Relaxed structures from a DFT study of W on Ti's site at the coherent twin boundary through the cations on (111) in TiN (Fm-3m)

They can include metastable forms and reference structures, such as a clean host or a free molecule. Learned potentials proposed many of the starting structures, and made any amorphous part.

A guest at one site (N126Ti125W), relaxed in r2SCAN:
252
Lattice="8.9782 0 0 -4.4891 7.7754 0 0 0 34.3876" pbc="T T T"
Ti 1.496 0.864 1.144
Ti 4.49 0.864 1.145
Ti 7.481 0.864 1.145
Ti 0 3.456 1.145
Ti 2.993 3.456 1.145
Ti 5.985 3.456 1.146
Ti -1.496 6.047 1.145
Ti 1.496 6.048 1.139
Ti 4.489 6.047 1.145
N -0.001 1.728 2.361
N 2.994 1.728 2.361
N 5.985 1.727 2.361
N -1.496 4.32 2.361
N 1.496 4.322 2.363
N 4.488 4.32 2.361
N -2.993 6.91 2.361
N 0.002 6.91 2.363
N 2.991 6.91 2.363
Ti 0.004 0.002 3.577
Ti 2.989 0.002 3.577
Ti 5.985 0.003 3.585
Ti 1.496 2.588 3.577
Ti 4.491 2.593 3.576
Ti 7.48 2.593 3.576
Ti -0.003 5.182 3.585
Ti 2.995 5.182 3.585
Ti 5.985 5.182 3.576
N 1.496 0.864 4.814
N 4.492 0.863 4.813
N 7.479 0.863 4.813
N 0 3.458 4.813
N 2.993 3.458 4.813
N 5.985 3.456 4.818
N -1.494 6.046 4.813
N 1.496 6.048 4.826
N 4.487 6.046 4.813
Ti -0.015 1.737 5.999
Ti 3.008 1.737 5.999
Ti 5.985 1.726 6.038
Ti -1.495 4.321 6.038
Ti 1.496 4.327 6.032
Ti 4.488 4.321 6.038
Ti -2.993 6.894 5.999
Ti 0.006 6.908 6.032
Ti 2.987 6.908 6.032
N 0.016 0.009 7.23
N 2.977 0.009 7.23
N 5.985 0.004 7.229
N -1.493 2.59 7.227
N 1.496 2.574 7.23
N 4.486 2.59 7.227
N -2.993 5.187 7.227
N -0.003 5.182 7.229
N 2.996 5.182 7.229
W 1.496 0.864 8.524
Ti 4.475 0.874 8.524
Ti 7.496 0.874 8.524
Ti -0.002 3.438 8.524
Ti 2.995 3.438 8.524
Ti 5.985 3.456 8.524
Ti 1.496 6.048 8.524
Ti -1.512 6.055 8.524
Ti 4.505 6.055 8.524
N 0.016 0.009 9.818
N 2.977 0.009 9.818
N 5.985 0.004 9.82
N -1.493 2.59 9.821
N 1.496 2.574 9.818
N 4.486 2.59 9.821
N -2.993 5.187 9.821
N -0.003 5.182 9.82
N 2.996 5.182 9.82
Ti -0.015 1.737 11.05
Ti 3.008 1.737 11.05
Ti 5.985 1.726 11.01
Ti -1.495 4.321 11.01
Ti 1.496 4.327 11.017
Ti 4.488 4.321 11.01
Ti -2.993 6.894 11.05
Ti 0.006 6.908 11.017
Ti 2.987 6.908 11.017
N 1.496 0.864 12.235
N 4.492 0.863 12.236
N 7.479 0.863 12.236
N 0 3.458 12.236
N 2.993 3.458 12.236
N 5.985 3.456 12.23
N -1.494 6.046 12.236
N 1.496 6.048 12.222
N 4.487 6.046 12.236
Ti 0.004 0.002 13.472
Ti 2.989 0.002 13.472
Ti 5.985 0.003 13.463
Ti 1.496 2.588 13.472
Ti 4.491 2.593 13.473
Ti 7.48 2.593 13.473
Ti -0.003 5.182 13.463
Ti 2.995 5.182 13.463
Ti 5.985 5.182 13.473
N -0.001 1.728 14.688
N 2.994 1.728 14.688
N 5.985 1.727 14.687
N -1.496 4.32 14.687
N 1.496 4.322 14.686
N 4.488 4.32 14.687
N -2.993 6.91 14.688
N 0.002 6.91 14.686
N 2.991 6.91 14.686
Ti 1.496 0.864 15.904
Ti 4.49 0.864 15.903
Ti 7.481 0.864 15.903
Ti 0 3.456 15.903
Ti 2.993 3.456 15.903
Ti 5.985 3.456 15.903
Ti -1.496 6.047 15.903
Ti 1.496 6.048 15.909
Ti 4.489 6.047 15.903
N 0 0 17.126
N 2.993 0 17.126
N 5.985 0 17.126
N -1.497 2.592 17.125
N 1.496 2.592 17.126
N 4.49 2.592 17.125
N -2.993 5.183 17.125
N 0 5.183 17.126
N 2.993 5.183 17.126
Ti 0 1.728 18.35
Ti 2.993 1.728 18.35
Ti 5.985 1.727 18.349
Ti -1.495 4.32 18.349
Ti 1.496 4.32 18.348
Ti 4.488 4.32 18.349
Ti -2.993 6.911 18.35
Ti 0.001 6.911 18.348
Ti 2.992 6.911 18.348
N 1.496 0.864 19.566
N 4.489 0.864 19.566
N 7.482 0.864 19.566
N 0 3.455 19.566
N 2.993 3.455 19.566
N 5.985 3.456 19.566
N -1.497 6.048 19.566
N 1.496 6.048 19.566
N 4.489 6.048 19.566
Ti 0 0 20.781
Ti 2.993 0 20.781
Ti 5.985 0.001 20.78
Ti -1.497 2.592 20.781
Ti 1.496 2.592 20.781
Ti 4.489 2.592 20.781
Ti -2.993 5.183 20.781
Ti -0.001 5.183 20.78
Ti 2.993 5.183 20.78
N 0 1.728 22.016
N 2.993 1.728 22.016
N 5.985 1.728 22.017
N -1.496 4.32 22.017
N 1.496 4.32 22.017
N 4.489 4.32 22.017
N -2.993 6.911 22.016
N 0 6.911 22.017
N 2.993 6.911 22.017
Ti 1.496 0.864 23.235
Ti 4.489 0.864 23.236
Ti 7.482 0.864 23.236
Ti 0 3.456 23.236
Ti 2.993 3.456 23.236
Ti 5.985 3.456 23.235
Ti -1.497 6.048 23.236
Ti 1.496 6.048 23.236
Ti 4.489 6.048 23.236
N 0 0 24.425
N 2.993 0 24.425
N 5.985 0 24.425
N -1.496 2.592 24.425
N 1.496 2.592 24.425
N 4.489 2.592 24.425
N -2.993 5.184 24.425
N 0 5.184 24.425
N 2.993 5.184 24.425
Ti 0 1.728 25.718
Ti 2.993 1.728 25.718
Ti 5.985 1.728 25.718
Ti -1.497 4.32 25.718
Ti 1.496 4.32 25.718
Ti 4.489 4.32 25.718
Ti -2.993 6.912 25.718
Ti 0 6.911 25.718
Ti 2.993 6.911 25.718
N 0 0 27.011
N 2.993 0 27.011
N 5.985 0 27.012
N -1.496 2.592 27.012
N 1.496 2.592 27.011
N 4.489 2.592 27.012
N -2.993 5.184 27.012
N 0 5.184 27.012
N 2.993 5.184 27.012
Ti 1.496 0.864 28.201
Ti 4.489 0.864 28.2
Ti 7.482 0.864 28.2
Ti 0 3.456 28.2
Ti 2.993 3.456 28.2
Ti 5.985 3.456 28.201
Ti -1.497 6.048 28.2
Ti 1.496 6.048 28.2
Ti 4.489 6.048 28.2
N 0 1.728 29.42
N 2.993 1.728 29.42
N 5.985 1.728 29.419
N -1.496 4.32 29.419
N 1.496 4.32 29.419
N 4.489 4.32 29.419
N -2.993 6.911 29.42
N 0 6.911 29.419
N 2.993 6.911 29.419
Ti 0 0 30.655
Ti 2.993 0 30.655
Ti 5.985 0.001 30.656
Ti -1.497 2.592 30.655
Ti 1.496 2.592 30.655
Ti 4.489 2.592 30.655
Ti -2.993 5.183 30.655
Ti -0.001 5.183 30.656
Ti 2.993 5.183 30.656
N 1.496 0.864 31.87
N 4.489 0.864 31.87
N 7.482 0.864 31.87
N 0 3.455 31.87
N 2.993 3.455 31.87
N 5.985 3.456 31.87
N -1.497 6.048 31.87
N 1.496 6.048 31.87
N 4.489 6.048 31.87
Ti 0 1.728 33.086
Ti 2.993 1.728 33.086
Ti 5.985 1.727 33.087
Ti -1.495 4.32 33.087
Ti 1.496 4.32 33.088
Ti 4.488 4.32 33.087
Ti -2.993 6.911 33.086
Ti 0.001 6.911 33.088
Ti 2.992 6.911 33.088
N 0 0 34.31
N 2.993 0 34.31
N 5.985 0 34.311
N -1.497 2.592 34.311
N 1.496 2.592 34.31
N 4.49 2.592 34.311
N -2.993 5.183 34.311
N 0 5.183 34.311
N 2.993 5.183 34.311

A guest at one site (N126Ti125W), relaxed in r2SCAN:
252
Lattice="8.9782 0 0 -4.4891 7.7754 0 0 0 34.3876" pbc="T T T"
Ti 7.482 0.853 1.138
Ti -0.008 3.461 1.142
Ti 5.994 3.461 1.142
Ti -1.496 6.038 1.142
Ti 1.505 6.053 1.138
Ti 4.48 6.053 1.138
Ti 1.493 0.862 1.15
Ti 4.492 0.862 1.15
Ti 2.993 3.459 1.15
N 0.002 1.734 2.364
N 2.993 1.728 2.366
N 5.983 1.734 2.364
N -1.496 4.32 2.371
N 1.492 4.315 2.364
N 4.493 4.315 2.364
N -2.986 6.91 2.364
N -0.006 6.91 2.364
N 2.993 6.911 2.38
Ti 0.004 0.002 3.578
Ti 2.993 0.019 3.613
Ti 5.982 0.002 3.578
Ti 1.513 2.582 3.613
Ti 4.473 2.582 3.613
Ti 7.482 2.585 3.58
Ti 0.006 5.187 3.58
Ti 2.993 5.179 3.578
Ti 5.98 5.187 3.58
N 1.436 0.829 4.796
N 4.55 0.829 4.796
N 7.482 0.866 4.824
N 0.001 3.455 4.823
N 2.993 3.526 4.796
N 5.984 3.455 4.823
N -1.496 6.049 4.823
N 1.495 6.047 4.824
N 4.491 6.047 4.824
W 2.993 1.728 5.896
Ti 0.006 1.728 6.05
Ti 5.979 1.728 6.05
Ti -1.496 4.32 6.039
Ti 1.499 4.314 6.05
Ti 4.486 4.314 6.05
Ti -2.989 6.917 6.05
Ti -0.003 6.917 6.05
Ti 2.993 6.911 6.035
N 0.003 0.002 7.237
N 2.993 0.018 7.233
N 5.982 0.002 7.237
N 1.512 2.583 7.233
N 4.473 2.583 7.233
N 7.482 2.585 7.229
N 0.006 5.187 7.229
N 2.993 5.18 7.237
N 5.98 5.187 7.229
Ti 1.497 0.864 8.542
Ti 4.488 0.864 8.542
Ti 7.482 0.86 8.526
Ti -0.007 3.46 8.536
Ti 2.993 3.455 8.542
Ti 5.993 3.46 8.536
Ti -1.496 6.039 8.536
Ti 1.5 6.049 8.526
Ti 4.486 6.049 8.526
N 0.001 0.001 9.826
N 5.984 0.001 9.826
N -1.496 2.595 9.822
N 1.492 2.595 9.822
N 4.494 2.595 9.822
N -2.99 5.182 9.822
N -0.003 5.182 9.822
N 2.993 5.182 9.826
N -1.496 7.77 9.822
Ti 0 1.729 11.005
Ti 2.993 1.728 11.014
Ti 5.985 1.729 11.005
Ti -1.496 4.32 11.022
Ti 1.496 4.319 11.005
Ti 4.49 4.319 11.005
Ti -2.992 6.911 11.005
Ti -0.001 6.911 11.005
Ti 2.993 6.911 11.016
N 1.496 0.864 12.232
N 4.49 0.864 12.232
N 7.482 0.865 12.23
N 0.001 3.455 12.232
N 2.993 3.456 12.232
N 5.985 3.455 12.232
N -1.496 6.049 12.232
N 1.496 6.047 12.23
N 4.49 6.047 12.23
Ti 0.001 0.001 13.47
Ti 5.984 0.001 13.47
Ti 1.494 2.593 13.471
Ti 4.492 2.593 13.471
Ti 7.482 2.588 13.471
Ti 0.003 5.185 13.471
Ti 2.993 5.182 13.47
Ti 5.982 5.185 13.471
Ti -1.496 7.772 13.471
N 0 1.728 14.684
N 2.993 1.728 14.681
N 5.985 1.728 14.684
N -1.496 4.32 14.682
N 1.497 4.319 14.684
N 4.489 4.319 14.684
N -2.993 6.912 14.684
N 0 6.912 14.684
N 2.993 6.911 14.681
Ti 1.496 0.864 15.897
Ti 4.489 0.864 15.897
Ti 7.482 0.864 15.896
Ti 0 3.456 15.899
Ti 2.993 3.456 15.897
Ti 5.985 3.456 15.899
Ti -1.496 6.048 15.899
Ti 1.496 6.047 15.896
Ti 4.49 6.047 15.896
N -0.001 0 17.123
N 2.993 0.001 17.123
N 5.986 0 17.123
N -1.496 2.592 17.123
N 1.497 2.592 17.123
N 4.489 2.592 17.123
N -2.993 5.184 17.123
N 0 5.184 17.123
N 2.993 5.184 17.123
Ti 0 1.728 18.349
Ti 2.993 1.728 18.349
Ti 5.985 1.728 18.349
Ti -1.496 4.32 18.349
Ti 1.496 4.32 18.349
Ti 4.489 4.32 18.349
Ti -2.993 6.911 18.349
Ti 0 6.911 18.349
Ti 2.993 6.911 18.35
N 1.496 0.864 19.564
N 4.489 0.864 19.564
N 7.482 0.864 19.564
N 0 3.456 19.564
N 2.993 3.456 19.564
N 5.986 3.456 19.564
N -1.496 6.047 19.564
N 1.496 6.047 19.564
N 4.489 6.047 19.564
Ti 0 0 20.776
Ti 2.993 0 20.776
Ti 5.986 0 20.776
Ti -1.496 2.591 20.776
Ti 1.497 2.592 20.776
Ti 4.489 2.592 20.776
Ti -2.993 5.184 20.776
Ti 0 5.184 20.776
Ti 2.993 5.184 20.776
N 0 1.728 22.015
N 2.993 1.728 22.015
N 5.985 1.728 22.015
N -1.496 4.32 22.015
N 1.496 4.32 22.015
N 4.489 4.32 22.015
N -2.993 6.911 22.015
N 0 6.911 22.015
N 2.993 6.911 22.015
Ti 1.497 0.864 23.236
Ti 4.489 0.864 23.236
Ti 7.482 0.864 23.236
Ti 0 3.456 23.237
Ti 2.993 3.456 23.236
Ti 5.986 3.456 23.237
Ti -1.496 6.047 23.237
Ti 1.497 6.048 23.236
Ti 4.489 6.048 23.236
N 0 0 24.422
N 2.993 0 24.422
N 5.986 0 24.422
N -1.496 2.591 24.423
N 1.496 2.592 24.422
N 4.489 2.592 24.422
N -2.993 5.184 24.423
N 0 5.184 24.423
N 2.993 5.184 24.422
Ti 0.001 1.728 25.715
Ti 2.993 1.728 25.714
Ti 5.985 1.728 25.715
Ti -1.496 4.32 25.717
Ti 1.497 4.319 25.715
Ti 4.489 4.319 25.715
Ti -2.992 6.912 25.715
Ti 0 6.912 25.715
Ti 2.993 6.911 25.716
N 0.001 0.001 27.011
N 2.993 0.001 27.009
N 5.985 0.001 27.011
N -1.496 2.592 27.011
N 1.497 2.592 27.009
N 4.489 2.592 27.009
N -2.992 5.183 27.011
N 0 5.183 27.011
N 2.993 5.182 27.011
Ti 1.497 0.864 28.206
Ti 4.488 0.864 28.206
Ti 7.482 0.863 28.197
Ti 0.001 3.455 28.202
Ti 2.993 3.455 28.206
Ti 5.984 3.455 28.202
Ti -1.496 6.049 28.202
Ti 1.497 6.048 28.197
Ti 4.489 6.048 28.197
N -0.002 1.729 29.419
N 2.993 1.728 29.418
N 5.988 1.729 29.419
N -1.496 4.32 29.419
N 1.495 4.321 29.419
N 4.491 4.321 29.419
N -2.993 6.909 29.419
N 0 6.909 29.419
N 2.993 6.911 29.419
Ti 0.003 0.002 30.655
Ti 2.993 0.005 30.654
Ti 5.982 0.002 30.655
Ti -1.496 2.591 30.655
Ti 1.501 2.589 30.654
Ti 4.485 2.589 30.654
Ti -2.993 5.184 30.655
Ti 0.001 5.184 30.655
Ti 2.993 5.18 30.655
N 1.495 0.863 31.873
N 4.491 0.863 31.873
N 7.482 0.863 31.872
N 0.001 3.455 31.869
N 2.993 3.458 31.873
N 5.985 3.455 31.869
N -1.496 6.048 31.869
N 1.497 6.048 31.872
N 4.488 6.048 31.872
Ti -0.001 1.731 33.092
Ti 2.993 1.728 33.079
Ti 5.987 1.731 33.092
Ti -1.496 4.32 33.09
Ti 1.493 4.319 33.092
Ti 4.492 4.319 33.092
Ti -2.991 6.909 33.092
Ti -0.002 6.909 33.092
Ti 2.993 6.911 33.088
N 0.001 0.001 34.306
N 2.993 0.002 34.315
N 5.984 0.001 34.306
N 1.498 2.591 34.315
N 4.487 2.591 34.315
N 7.482 2.59 34.314
N 0.002 5.185 34.314
N 2.993 5.182 34.306
N 5.984 5.185 34.314

A guest at one site (N126Ti125W), relaxed in r2SCAN:
252
Lattice="8.9782 0 0 -4.4891 7.7754 0 0 0 34.3876" pbc="T T T"
Ti 1.501 0.867 1.141
Ti 7.477 0.867 1.141
Ti 0 3.472 1.14
Ti -1.482 6.039 1.14
Ti 1.482 6.039 1.14
Ti 4.489 6.042 1.141
Ti 4.489 0.867 1.154
Ti 2.995 3.454 1.154
Ti 5.983 3.454 1.154
N 0 1.739 2.35
N 2.99 1.726 2.37
N 5.988 1.726 2.37
N -1.5 4.317 2.374
N 1.5 4.317 2.374
N 4.489 4.323 2.37
N -2.983 6.906 2.35
N 0 6.916 2.374
N 2.983 6.906 2.35
W 0 0 3.631
Ti 2.982 0 3.582
Ti 5.997 0 3.582
Ti -1.491 2.582 3.582
Ti 1.491 2.582 3.582
Ti 4.489 2.592 3.588
Ti -2.999 5.193 3.582
Ti 0 5.184 3.587
Ti 2.999 5.193 3.582
N 1.531 0.884 4.843
N 4.489 0.86 4.821
N 7.447 0.884 4.843
N 0 3.454 4.821
N 2.989 3.458 4.821
N 5.989 3.458 4.821
N -1.498 6.048 4.821
N 1.498 6.048 4.821
N 4.489 6.008 4.843
Ti 0 1.724 6.029
Ti -1.498 4.319 6.043
Ti 1.498 4.319 6.043
Ti -2.996 6.913 6.029
Ti 0 6.913 6.043
Ti 2.996 6.913 6.029
Ti 2.99 1.726 6.055
Ti 5.988 1.726 6.055
Ti 4.489 4.323 6.055
N 0 0 7.228
N -1.493 2.592 7.236
N 1.493 2.592 7.236
N 4.489 2.592 7.225
N -2.991 5.187 7.236
N 0 5.184 7.233
N 2.991 5.187 7.236
N -1.498 7.772 7.236
N 1.498 7.772 7.236
Ti 1.496 0.864 8.527
Ti 4.489 0.86 8.533
Ti 7.482 0.864 8.527
Ti 0 3.458 8.531
Ti 2.99 3.458 8.533
Ti 5.989 3.458 8.533
Ti -1.494 6.046 8.531
Ti 1.494 6.046 8.531
Ti 4.489 6.048 8.527
N 0 0 9.821
N 2.993 0.001 9.823
N 5.985 0.001 9.823
N 1.497 2.592 9.823
N 4.489 2.592 9.819
N 7.481 2.592 9.823
N 0 5.184 9.824
N 2.993 5.183 9.823
N 5.985 5.183 9.823
Ti 0 1.728 11.007
Ti 2.993 1.728 11.009
Ti 5.985 1.728 11.009
Ti -1.496 4.32 11.01
Ti 1.496 4.32 11.01
Ti 4.489 4.319 11.009
Ti -2.993 6.911 11.007
Ti 0 6.911 11.01
Ti 2.993 6.911 11.007
N 1.496 0.864 12.23
N 4.489 0.864 12.23
N 7.482 0.864 12.23
N 0 3.455 12.23
N 2.993 3.456 12.23
N 5.986 3.456 12.23
N -1.497 6.048 12.23
N 1.497 6.048 12.23
N 4.489 6.048 12.23
Ti 0 0 13.47
Ti 2.993 0 13.468
Ti 5.985 0 13.468
Ti -1.496 2.592 13.468
Ti 1.496 2.592 13.468
Ti 4.489 2.592 13.469
Ti -2.993 5.184 13.468
Ti 0 5.184 13.468
Ti 2.993 5.184 13.468
N 0 1.728 14.681
N 2.993 1.728 14.681
N 5.986 1.728 14.681
N -1.497 4.32 14.682
N 1.497 4.32 14.682
N 4.489 4.32 14.681
N -2.993 6.911 14.681
N 0 6.912 14.682
N 2.993 6.911 14.681
Ti 1.496 0.864 15.897
Ti 4.489 0.864 15.897
Ti 7.482 0.864 15.897
Ti 0 3.455 15.897
Ti 2.993 3.456 15.897
Ti 5.985 3.456 15.897
Ti -1.497 6.048 15.897
Ti 1.497 6.048 15.897
Ti 4.489 6.048 15.897
N 0 0 17.122
N 2.993 0 17.122
N 5.986 0 17.122
N -1.496 2.592 17.122
N 1.496 2.592 17.122
N 4.489 2.592 17.122
N -2.993 5.184 17.122
N 0 5.184 17.121
N 2.993 5.184 17.122
Ti 0 1.728 18.347
Ti 2.993 1.728 18.347
Ti 5.985 1.728 18.347
Ti -1.496 4.32 18.347
Ti 1.496 4.32 18.347
Ti 4.489 4.32 18.347
Ti -2.993 6.911 18.347
Ti 0 6.911 18.347
Ti 2.993 6.911 18.347
N 1.496 0.864 19.563
N 4.489 0.864 19.562
N 7.482 0.864 19.563
N 0 3.456 19.563
N 2.993 3.456 19.562
N 5.985 3.456 19.562
N -1.497 6.048 19.563
N 1.497 6.048 19.563
N 4.489 6.048 19.563
Ti 0 0 20.775
Ti 2.993 0 20.775
Ti 5.985 0 20.775
Ti -1.496 2.592 20.775
Ti 1.496 2.592 20.775
Ti 4.489 2.592 20.776
Ti -2.993 5.184 20.775
Ti 0 5.184 20.775
Ti 2.993 5.184 20.775
N 0 1.728 22.014
N 2.993 1.728 22.014
N 5.986 1.728 22.014
N -1.496 4.32 22.014
N 1.496 4.32 22.014
N 4.489 4.32 22.014
N -2.993 6.911 22.014
N 0 6.911 22.014
N 2.993 6.911 22.014
Ti 1.496 0.864 23.235
Ti 4.489 0.864 23.235
Ti 7.482 0.864 23.235
Ti 0 3.456 23.235
Ti 2.993 3.456 23.235
Ti 5.986 3.456 23.235
Ti -1.496 6.047 23.235
Ti 1.496 6.047 23.235
Ti 4.489 6.048 23.235
N 0 0 24.421
N 2.993 0 24.422
N 5.986 0 24.422
N -1.496 2.592 24.422
N 1.496 2.592 24.422
N 4.489 2.592 24.422
N -2.993 5.184 24.422
N 0 5.184 24.422
N 2.993 5.184 24.422
Ti 0 1.728 25.715
Ti 2.993 1.728 25.715
Ti 5.985 1.728 25.715
Ti -1.497 4.32 25.715
Ti 1.497 4.32 25.715
Ti 4.489 4.319 25.715
Ti -2.993 6.911 25.715
Ti 0 6.912 25.715
Ti 2.993 6.911 25.715
N 0 0 27.008
N 2.992 0 27.009
N 5.986 0 27.009
N -1.496 2.591 27.009
N 1.496 2.591 27.009
N 4.489 2.592 27.011
N -2.993 5.184 27.009
N 0 5.184 27.01
N 2.993 5.184 27.009
Ti 1.496 0.864 28.2
Ti 4.489 0.862 28.2
Ti 7.482 0.864 28.2
Ti 0 3.457 28.2
Ti 2.991 3.457 28.2
Ti 5.988 3.457 28.2
Ti -1.496 6.047 28.2
Ti 1.495 6.047 28.2
Ti 4.489 6.048 28.2
N 0 1.729 29.418
N 2.993 1.728 29.418
N 5.985 1.728 29.418
N -1.497 4.319 29.419
N 1.497 4.319 29.419
N 4.489 4.319 29.418
N -2.992 6.911 29.418
N 0 6.913 29.419
N 2.992 6.911 29.418
Ti 0 5.184 30.644
Ti 0 0 30.656
Ti 2.992 0.001 30.655
Ti 5.986 0.001 30.655
Ti -1.497 2.591 30.655
Ti 1.497 2.591 30.655
Ti 4.489 2.592 30.653
Ti -2.994 5.184 30.655
Ti 2.994 5.184 30.655
N 1.497 0.865 31.87
N 4.489 0.862 31.869
N 7.481 0.865 31.87
N 0 3.457 31.871
N 2.991 3.457 31.869
N 5.987 3.457 31.869
N -1.495 6.047 31.871
N 1.495 6.047 31.871
N 4.489 6.046 31.87
Ti 0 1.721 33.086
Ti 2.996 1.73 33.083
Ti 5.982 1.73 33.083
Ti -1.498 4.319 33.094
Ti 1.498 4.319 33.094
Ti 4.489 4.316 33.083
Ti -2.999 6.915 33.086
Ti 0 6.913 33.094
Ti 2.999 6.915 33.086
N 0 0 34.316
N 2.992 0.001 34.312
N 5.987 0.001 34.312
N 1.497 2.59 34.312
N 4.489 2.592 34.313
N 7.482 2.59 34.312
N 0 5.184 34.311
N 2.994 5.184 34.312
N 5.984 5.184 34.312
